Relaxed structures from a DFT study of the etch step F2(g) → 2 F (together on 1 Se) (F2 breaking its F-F bond) on monolayer WSe2

They can include metastable forms and reference structures, such as a clean host or a free molecule. Learned potentials proposed many of the starting structures, and made any amorphous part.

A slab (32 Se and 16 W atoms), relaxed in r2SCAN+rVV10 with the first atom held:
48
Lattice="13.1999 0 0 -6.5999 11.4314 0 0 0 22.5" pbc="T T F"
Se 1.65 0.953 6
Se 4.95 0.952 6
Se 8.25 0.952 6
Se 11.55 0.953 6
Se 0 3.811 6
Se 3.3 3.811 6
Se 6.6 3.811 6
Se 9.901 3.811 6
Se -1.65 6.668 6
Se 1.651 6.668 6
Se 4.95 6.669 6.001
Se 8.25 6.669 6
Se -3.3 9.527 6
Se 0.001 9.527 6
Se 3.299 9.526 6
Se 6.601 9.526 6
W 0 1.906 7.665
W 3.3 1.905 7.664
W 6.601 1.906 7.664
W 9.9 1.905 7.664
W -1.65 4.764 7.665
W 1.65 4.763 7.665
W 4.95 4.763 7.664
W 8.25 4.763 7.664
W -3.3 7.621 7.664
W 0.001 7.621 7.664
W 3.3 7.621 7.665
W 6.6 7.621 7.665
W -4.949 10.479 7.665
W -1.65 10.48 7.665
W 1.65 10.479 7.665
W 4.95 10.479 7.664
Se 1.651 0.953 9.329
Se 4.95 0.953 9.329
Se 8.25 0.953 9.329
Se 11.55 0.952 9.328
Se 0 3.811 9.329
Se 3.3 3.81 9.329
Se 6.601 3.811 9.329
Se 9.899 3.811 9.329
Se -1.65 6.669 9.329
Se 1.65 6.668 9.329
Se 4.95 6.668 9.329
Se 8.25 6.668 9.329
Se -3.299 9.526 9.329
Se 0 9.526 9.329
Se 3.3 9.526 9.329
Se 6.6 9.527 9.329

A slab (2 F, 32 Se and 16 W atoms), relaxed in r2SCAN+rVV10 with the first atom held:
50
Lattice="13.1999 0 0 -6.5999 11.4314 0 0 0 22.5" pbc="T T F"
Se 1.65 0.953 6
Se 4.947 0.942 5.902
Se 8.25 0.94 5.894
Se 11.552 0.942 5.902
Se 0 3.795 5.895
Se 3.3 3.795 5.895
Se 6.599 3.785 5.878
Se 9.901 3.786 5.878
Se -1.642 6.66 5.863
Se 1.65 6.653 5.885
Se 4.942 6.66 5.863
Se 8.25 6.652 5.864
Se -3.289 9.516 5.872
Se -0.001 9.523 5.891
Se 3.301 9.523 5.891
Se 6.589 9.516 5.872
W 8.25 4.748 7.533
W -1.657 4.766 7.535
W 4.956 4.766 7.535
W -3.291 7.605 7.526
W -0.002 7.61 7.544
W 3.302 7.61 7.543
W 6.591 7.606 7.525
W -0.051 1.931 7.605
W 3.352 1.931 7.605
W 6.601 1.887 7.56
W 9.898 1.887 7.56
W 1.65 4.753 7.562
W -4.95 10.398 7.558
W -1.654 10.466 7.561
W 1.65 10.47 7.557
W 4.954 10.466 7.561
Se 8.25 0.94 9.226
Se 1.65 0.953 9.17
Se 6.605 3.81 9.207
Se 9.894 3.81 9.207
Se -0.033 3.855 9.224
Se 3.333 3.855 9.224
Se -1.656 6.662 9.204
Se 1.65 6.667 9.214
Se 4.956 6.662 9.204
Se 8.25 6.655 9.188
Se -3.29 9.477 9.214
Se 0.001 9.508 9.218
Se 3.299 9.508 9.218
Se 6.59 9.477 9.214
Se 4.979 0.93 9.251
Se 11.52 0.931 9.251
F 1.65 2.18 10.614
F -4.95 11.363 10.701

A slab (2 F, 32 Se and 16 W atoms), relaxed in r2SCAN+rVV10 with the first atom held:
50
Lattice="13.1999 0 0 -6.5999 11.4314 0 0 0 22.5" pbc="T T F"
Se 1.65 0.953 6
Se 8.24 0.948 5.875
Se 11.537 0.947 5.884
Se 4.937 0.96 5.906
Se -0.002 3.824 5.883
Se 3.291 3.813 5.914
Se 6.579 3.82 5.889
Se 9.888 3.817 5.875
Se -1.651 6.678 5.874
Se 1.648 6.668 5.902
Se 4.94 6.674 5.905
Se 8.231 6.681 5.889
Se -3.312 9.533 5.906
Se -0.013 9.533 5.897
Se 3.299 9.528 5.902
Se 6.593 9.532 5.914
W 6.607 1.908 7.547
W 9.883 1.904 7.537
W -1.657 4.777 7.537
W 8.238 4.77 7.544
W -3.299 7.613 7.547
W -0.066 1.943 7.569
W 3.346 1.932 7.615
W 1.638 4.765 7.572
W 4.937 4.773 7.571
W -0.009 7.624 7.555
W 3.293 7.625 7.569
W 6.585 7.628 7.571
W -4.95 10.425 7.615
W -1.658 10.483 7.573
W 1.642 10.485 7.555
W 4.942 10.488 7.572
Se 1.651 0.953 9.187
Se 5.005 0.958 9.235
Se 8.249 0.96 9.215
Se 11.505 0.969 9.225
Se -0.036 3.841 9.225
Se 6.603 3.814 9.218
Se 9.889 3.816 9.199
Se -1.657 6.665 9.214
Se 1.636 6.677 9.229
Se 4.94 6.674 9.238
Se 8.248 6.664 9.217
Se -3.277 9.475 9.235
Se 0 9.526 9.225
Se 3.285 9.534 9.229
Se 3.297 3.845 9.26
Se 6.568 9.512 9.26
F 2.713 0.336 10.633
F 0.768 1.468 10.719
